Relaxed crystal structures

BaZnO2 (P3221), relaxed in HSE06:
{"group": "P3_221", "cell": {"a": 5.888, "c": 6.725}, "sites": [["Zn", "3a", 0.4181, 0, "2/3"], ["Ba", "3b", 0.3456, 0, "1/6"], ["O", "6c", 0.4215, 0.2976, 0.7902]]}

NaZn2AlO4 (I-4), relaxed in HSE06:
{"group": "I-4", "cell": {"a": 4.533, "c": 9.287}, "sites": [["Zn", "2a", 0, 0, 0], ["Zn", "2c", 0, 0.5, 0.25], ["Na", "2b", 0, 0, 0.5], ["Al", "2d", 0, 0.5, 0.75], ["O", "8g", 0.2483, 0.2065, 0.143]]}

MgZnO2 (Cm), relaxed in HSE06:
{"group": "Cm", "cell": {"a": 5.644, "b": 9.775, "c": 5.164, "beta": 90}, "sites": [["Mg", "2a", 0, 0, 0], ["Zn", "4b", -0.0006, 0.3333, -0.0017], ["Zn", "2a", 0.331, 0, 0.4956], ["Mg", "4b", 0.3308, 0.3331, 0.4977], ["O", "2a", -0.0048, 0, 0.3825], ["O", "4b", -0.0012, 0.3323, 0.384], ["O", "2a", 0.331, 0, 0.8826], ["O", "4b", 0.3339, 0.3345, 0.881]]}

MgZnO2 (I-42d), relaxed in HSE06:
{"group": "I-42d", "cell": {"a": 4.551, "c": 9.173}, "sites": [["Zn", "4a", 0, 0, 0], ["Mg", "4b", 0, 0, 0.5], ["O", "8d", 0.2535, 0.25, 0.125]]}

CaZnO2 (I41/amd), relaxed in HSE06:
{"group": "I4_1/amd", "origin": 1, "cell": {"a": 4.678, "c": 8.653}, "sites": [["Zn", "4a", 0, 0, 0], ["Ca", "4b", 0, 0, 0.5], ["O", "8e", 0, 0, 0.2311]]}
